Relaxed structures: I41md NbP(001) on P-4m2 AlInAs2(100) [zincblende (110)]

9 cells of NbP(001) on 4 of AlInAs2(100), with [3-10] along [021]; the film is strained by +1.7% and −4.0% in the plane and +1.2% along its normal. The learned potential PET-MAD placed the film on the substrate, for up to three pairs of terminations. DFT then relaxed up to 6 Å on each side of the interface, with the rest of the substrate held and the rest of the film rigid, and the same atoms of each slab alone.

The interface (24 Al, 48 As, 24 In, 45 Nb and 45 P atoms), relaxed in r2SCAN+rVV10:
186
Lattice="8.2796 5.8982 0 -8.2796 5.8982 0 0 0 51.2" pbc="T T F"
As -2.072 4.077 6.882
As 2.068 4.077 6.882
As -2.072 9.975 6.882
As 2.068 9.975 6.882
In -4.142 5.458 7.537
In -0.002 5.458 7.537
In 4.138 5.458 7.537
In -0.002 11.357 7.537
As 0.001 1.599 9.128
Al -2.068 2.947 9.064
Al 2.072 2.947 9.064
As -4.139 7.498 9.128
As 0.001 7.498 9.128
As 4.141 7.498 9.128
Al -2.068 8.846 9.064
Al 2.072 8.846 9.064
As -2.066 4.267 11.185
As 2.073 4.267 11.185
In -4.136 5.884 11.224
In 0.004 5.884 11.224
In 4.144 5.884 11.224
As -2.066 10.165 11.185
As 2.073 10.165 11.185
In 0.004 11.782 11.224
As 0 1.601 13.269
Al -2.07 2.949 13.269
Al 2.07 2.949 13.269
As -4.14 7.499 13.269
As 0 7.499 13.269
As 4.14 7.499 13.269
Al -2.07 8.847 13.269
Al 2.07 8.847 13.269
In 0 0 15.339
As -2.07 4.297 15.339
As 2.07 4.297 15.339
In -4.14 5.898 15.339
In 0 5.898 15.339
In 4.14 5.898 15.339
As -2.07 10.195 15.339
As 2.07 10.195 15.339
As 0 1.601 17.409
Al -2.07 2.949 17.409
Al 2.07 2.949 17.409
As -4.14 7.499 17.409
As 0 7.499 17.409
As 4.14 7.499 17.409
Al -2.07 8.847 17.409
Al 2.07 8.847 17.409
In 0 0 19.479
As -2.07 4.297 19.479
As 2.07 4.297 19.479
In -4.14 5.898 19.479
In 0 5.898 19.479
In 4.14 5.898 19.479
As -2.07 10.195 19.479
As 2.07 10.195 19.479
As 0 1.601 21.549
Al -2.07 2.949 21.549
Al 2.07 2.949 21.549
As -4.14 7.499 21.549
As 0 7.499 21.549
As 4.14 7.499 21.549
Al -2.07 8.847 21.549
Al 2.07 8.847 21.549
In 0 0 23.619
As -2.07 4.297 23.619
As 2.07 4.297 23.619
In -4.14 5.898 23.619
In 0 5.898 23.619
In 4.14 5.898 23.619
As -2.07 10.195 23.619
As 2.07 10.195 23.619
Al -2.139 2.921 25.649
Al 2.1 2.914 25.646
As -0.012 1.656 25.655
As -4.108 7.499 25.704
As 0.02 7.504 25.696
As 4.093 7.473 25.692
Al -2.038 8.848 25.702
Al 2.075 8.876 25.688
In -0.041 5.759 27.637
In 0.034 0.086 27.707
As 2.061 4.183 27.726
As -2.137 4.257 27.676
In 4.092 5.844 27.746
As -2.032 10.257 27.747
As 2.104 10.255 27.728
In -4.09 6.019 27.871
As 4.325 7.411 29.843
Al 1.744 8.874 29.75
As 0.23 6.995 29.862
Al -2.454 3.41 29.969
Al 1.85 3.773 30.157
Al -1.755 10.065 30.192
As 0.17 0.954 30.253
As -3.715 7.259 30.259
Nb -0.37 3.168 31.946
Nb 4.208 3.833 31.91
Nb 1.455 5.817 31.913
Nb 6.046 6.493 31.861
Nb -1.355 7.838 31.874
Nb 0.525 10.478 31.947
Nb -3.153 5.238 32.011
Nb -5.893 7.166 31.952
Nb 3.301 8.507 31.994
P -0.844 5.515 32.85
P 3.739 6.154 32.846
P 0.987 8.143 32.841
P -2.67 2.893 32.868
P 1.911 3.527 32.902
P -5.451 4.893 32.89
P -1.766 10.114 32.878
P 0.052 0.923 32.974
P -3.601 7.526 32.986
Nb -1.323 1.924 34.788
Nb 3.285 2.586 34.81
Nb -4.063 3.888 34.782
Nb 0.531 4.548 34.764
Nb 5.127 5.198 34.764
Nb -6.823 5.858 34.806
Nb -2.21 6.508 34.785
Nb 2.369 7.168 34.761
Nb -0.385 9.133 34.762
P 0.979 2.26 35.772
P -1.767 4.218 35.76
P 2.823 4.883 35.759
P 7.425 5.522 35.767
P -4.513 6.179 35.77
P 0.082 6.838 35.755
P 4.658 7.491 35.758
P -2.679 8.812 35.767
P 1.919 9.456 35.754
Nb 0.072 0.943 37.7
Nb -2.688 2.909 37.7
Nb 1.911 3.565 37.7
Nb -5.448 4.875 37.7
Nb -0.848 5.531 37.7
Nb 3.751 6.186 37.7
Nb -3.608 7.497 37.7
Nb 0.991 8.152 37.7
Nb -1.768 10.118 37.7
P -0.388 3.239 38.662
P 4.212 3.894 38.662
P -3.147 5.205 38.662
P 1.452 5.861 38.662
P 6.052 6.516 38.662
P -5.907 7.171 38.662
P -1.308 7.827 38.662
P 3.292 8.482 38.662
P 0.532 10.448 38.662
Nb 0.991 2.253 40.54
Nb -1.768 4.22 40.54
Nb 2.831 4.875 40.54
Nb 7.431 5.53 40.54
Nb -4.528 6.186 40.54
Nb 0.072 6.841 40.54
Nb 4.671 7.496 40.54
Nb -2.688 8.807 40.54
Nb 1.912 9.462 40.54
P -1.309 1.925 41.537
P 3.291 2.581 41.537
P -4.069 3.891 41.537
P 0.531 4.547 41.537
P 5.131 5.202 41.537
P -6.829 5.857 41.537
P -2.229 6.513 41.537
P 2.371 7.168 41.537
P -0.389 9.134 41.537
Nb -0.389 3.238 43.491
Nb 4.211 3.894 43.491
Nb -3.149 5.205 43.491
Nb 1.451 5.86 43.491
Nb 6.051 6.515 43.491
Nb -5.909 7.17 43.491
Nb -1.309 7.826 43.491
Nb 3.291 8.481 43.491
Nb 0.531 10.447 43.491
P 0.069 0.946 44.4
P -2.691 2.912 44.4
P 1.909 3.567 44.4
P -5.451 4.878 44.4
P -0.851 5.533 44.4
P 3.749 6.188 44.4
P -3.611 7.499 44.4
P 0.989 8.154 44.4
P -1.771 10.12 44.4

The strained slab of I41md NbP(001) alone (45 Nb and 45 P atoms), relaxed in r2SCAN+rVV10:
90
Lattice="8.2796 5.8982 0 -8.2796 5.8982 0 0 0 25.6" pbc="T T F"
Nb -0.384 3.257 6.585
Nb 4.215 3.911 6.585
Nb -3.144 5.223 6.585
Nb 1.455 5.877 6.585
Nb 6.055 6.533 6.586
Nb -5.904 7.189 6.585
Nb -1.305 7.844 6.585
Nb 3.295 8.499 6.586
Nb 0.535 10.465 6.586
P 0.076 0.963 7.443
P -2.684 2.929 7.443
P 1.915 3.584 7.444
P -5.444 4.895 7.443
P -0.845 5.55 7.444
P 3.755 6.205 7.443
P -3.604 7.516 7.444
P 0.995 8.171 7.443
P -1.765 10.137 7.443
Nb -1.304 1.946 9.339
Nb 3.295 2.601 9.339
Nb -4.064 3.912 9.339
Nb 0.535 4.567 9.339
Nb 5.135 5.222 9.339
Nb -6.824 5.878 9.339
Nb -2.224 6.533 9.339
Nb 2.375 7.189 9.339
Nb -0.384 9.155 9.339
P 0.995 2.273 10.319
P -1.764 4.239 10.319
P 2.835 4.895 10.319
P 7.435 5.55 10.319
P -4.524 6.206 10.319
P 0.076 6.861 10.319
P 4.675 7.516 10.319
P -2.684 8.827 10.319
P 1.915 9.482 10.319
Nb 0.075 0.963 12.245
Nb -2.684 2.929 12.245
Nb 1.915 3.584 12.245
Nb -5.444 4.895 12.245
Nb -0.844 5.55 12.245
Nb 3.755 6.206 12.245
Nb -3.604 7.516 12.245
Nb 0.995 8.172 12.245
Nb -1.764 10.138 12.245
P -0.384 3.259 13.206
P 4.216 3.914 13.206
P -3.144 5.225 13.206
P 1.456 5.88 13.206
P 6.056 6.535 13.206
P -5.903 7.191 13.206
P -1.304 7.846 13.206
P 3.296 8.502 13.206
P 0.536 10.468 13.206
Nb 0.995 2.273 15.085
Nb -1.765 4.239 15.085
Nb 2.835 4.894 15.085
Nb 7.435 5.55 15.085
Nb -4.524 6.205 15.085
Nb 0.076 6.861 15.085
Nb 4.675 7.516 15.085
Nb -2.684 8.827 15.085
Nb 1.915 9.482 15.085
P -1.305 1.945 16.081
P 3.295 2.6 16.081
P -4.065 3.911 16.081
P 0.535 4.566 16.081
P 5.135 5.222 16.081
P -6.825 5.877 16.081
P -2.225 6.532 16.081
P 2.375 7.188 16.081
P -0.385 9.154 16.081
Nb -0.385 3.258 18.035
Nb 4.215 3.913 18.035
Nb -3.145 5.224 18.035
Nb 1.455 5.879 18.035
Nb 6.055 6.535 18.035
Nb -5.905 7.19 18.035
Nb -1.305 7.846 18.035
Nb 3.295 8.501 18.035
Nb 0.535 10.467 18.035
P 0.073 0.965 18.944
P -2.687 2.931 18.944
P 1.913 3.587 18.944
P -5.447 4.897 18.944
P -0.847 5.553 18.944
P 3.753 6.208 18.944
P -3.607 7.519 18.944
P 0.993 8.174 18.944
P -1.767 10.14 18.944

The interface (24 Al, 48 As, 24 In, 45 Nb and 45 P atoms), relaxed in r2SCAN+rVV10:
186
Lattice="8.2796 5.8982 0 -8.2796 5.8982 0 0 0 51.2" pbc="T T F"
As -0.004 1.471 6.757
As -4.144 7.369 6.757
As -0.004 7.369 6.757
As 4.136 7.369 6.757
Al -2.074 2.555 7.5
Al 2.066 2.555 7.5
Al -2.074 8.454 7.5
Al 2.066 8.454 7.5
In 0.002 0.035 8.988
In -4.138 5.933 8.988
In 0.002 5.933 8.988
In 4.142 5.933 8.988
As -2.07 4.321 9.167
As 2.07 4.321 9.167
As -2.07 10.22 9.167
As 2.07 10.22 9.167
As 0 1.577 11.154
Al -2.07 2.933 11.209
Al 2.07 2.933 11.209
As -4.14 7.475 11.154
As 0 7.475 11.154
As 4.14 7.475 11.154
Al -2.07 8.831 11.209
Al 2.07 8.831 11.209
In 0 0 13.252
As -2.07 4.297 13.252
As 2.07 4.297 13.252
In -4.14 5.898 13.252
In 0 5.898 13.252
In 4.14 5.898 13.252
As -2.07 10.195 13.252
As 2.07 10.195 13.252
As 0 1.601 15.322
Al -2.07 2.949 15.322
Al 2.07 2.949 15.322
As -4.14 7.499 15.322
As 0 7.499 15.322
As 4.14 7.499 15.322
Al -2.07 8.847 15.322
Al 2.07 8.847 15.322
In 0 0 17.392
As -2.07 4.297 17.392
As 2.07 4.297 17.392
In -4.14 5.898 17.392
In 0 5.898 17.392
In 4.14 5.898 17.392
As -2.07 10.195 17.392
As 2.07 10.195 17.392
As 0 1.601 19.462
Al -2.07 2.949 19.462
Al 2.07 2.949 19.462
As -4.14 7.499 19.462
As 0 7.499 19.462
As 4.14 7.499 19.462
Al -2.07 8.847 19.462
Al 2.07 8.847 19.462
In 0 0 21.532
As -2.07 4.297 21.532
As 2.07 4.297 21.532
In -4.14 5.898 21.532
In 0 5.898 21.532
In 4.14 5.898 21.532
As -2.07 10.195 21.532
As 2.07 10.195 21.532
As 0 1.601 23.602
Al -2.07 2.949 23.602
Al 2.07 2.949 23.602
As -4.14 7.499 23.602
As 0 7.499 23.602
As 4.14 7.499 23.602
Al -2.07 8.847 23.602
Al 2.07 8.847 23.602
In 0.013 5.824 25.587
In -4.191 5.853 25.628
In 0.003 0.044 25.688
As -2.087 4.301 25.691
As 2.08 4.269 25.705
In 4.146 5.861 25.653
As -2.046 10.207 25.677
As 2.02 10.184 25.672
As 0.015 7.427 27.609
As -4.186 7.518 27.613
As 4.152 7.556 27.647
Al -2.076 8.748 27.673
As 0.021 1.649 27.767
Al -2.058 2.992 27.8
Al 2.047 8.847 27.755
Al 2.104 3.041 27.875
In 7.949 5.851 29.734
In -4.395 6.234 29.857
As -1.919 9.627 29.923
As 2.232 10.082 29.877
In -0.295 6.566 30.034
In 4.298 6.799 30.1
As -2.024 3.67 30.303
As 2.34 4.005 30.277
Nb -4.4 3.254 31.987
Nb 0.191 3.918 32.048
Nb 4.739 4.584 31.966
Nb 2.024 6.493 32.05
Nb -1.672 1.356 32.072
Nb -7.149 5.238 32.109
Nb -2.532 5.824 32.077
Nb -5.35 7.914 32.125
Nb -0.732 8.486 32.056
P 0.644 1.638 32.998
P -4.848 5.566 32.986
P -0.265 6.184 33.045
P 4.323 6.864 33.02
P -3.036 8.167 32.967
P 1.558 8.806 32.966
P -1.197 10.815 32.958
P -2.128 3.585 33.093
P 2.494 4.283 33.09
Nb -0.73 2.605 34.924
Nb 3.878 3.263 34.897
Nb -3.509 4.576 34.913
Nb 1.103 5.232 34.934
Nb 5.71 5.884 34.891
Nb -6.252 6.538 34.895
Nb -1.657 7.202 34.892
Nb 2.939 7.851 34.895
Nb 0.182 9.818 34.876
P -0.266 0.308 35.877
P -3.04 2.275 35.892
P 1.58 2.927 35.891
P -5.81 4.245 35.88
P -1.207 4.907 35.896
P 3.414 5.562 35.892
P -3.956 6.87 35.881
P 0.637 7.534 35.882
P -2.107 9.489 35.877
Nb 0.644 1.626 37.823
Nb -2.116 3.592 37.823
Nb 2.484 4.247 37.823
Nb -4.876 5.558 37.823
Nb -0.276 6.213 37.823
Nb 4.324 6.869 37.823
Nb -3.036 8.18 37.823
Nb 1.564 8.835 37.823
Nb -1.196 10.801 37.823
P -1.655 1.3 38.785
P -4.415 3.266 38.785
P 0.185 3.922 38.785
P 4.785 4.577 38.785
P -7.175 5.232 38.785
P -2.575 5.888 38.785
P 2.025 6.543 38.785
P -5.335 7.854 38.785
P -0.735 8.509 38.785
Nb -0.276 0.315 40.663
Nb -3.036 2.281 40.663
Nb 1.564 2.936 40.663
Nb -5.796 4.247 40.663
Nb -1.196 4.902 40.663
Nb 3.404 5.558 40.663
Nb -3.956 6.868 40.663
Nb 0.644 7.524 40.663
Nb -2.116 9.49 40.663
P -0.736 2.608 41.659
P 3.864 3.263 41.659
P -3.496 4.574 41.659
P 1.104 5.229 41.659
P 5.703 5.885 41.659
P -6.256 6.54 41.659
P -1.656 7.196 41.659
P 2.944 7.851 41.659
P 0.184 9.817 41.659
Nb -1.656 1.3 43.614
Nb -4.416 3.266 43.614
Nb 0.184 3.921 43.614
Nb 4.784 4.576 43.614
Nb -7.176 5.232 43.614
Nb -2.576 5.887 43.614
Nb 2.024 6.543 43.614
Nb -5.336 7.853 43.614
Nb -0.736 8.508 43.614
P 0.641 1.628 44.523
P -2.118 3.594 44.523
P 2.481 4.25 44.523
P -4.878 5.56 44.523
P -0.278 6.216 44.523
P 4.321 6.871 44.523
P -3.038 8.182 44.523
P 1.561 8.837 44.523
P -1.198 10.803 44.523
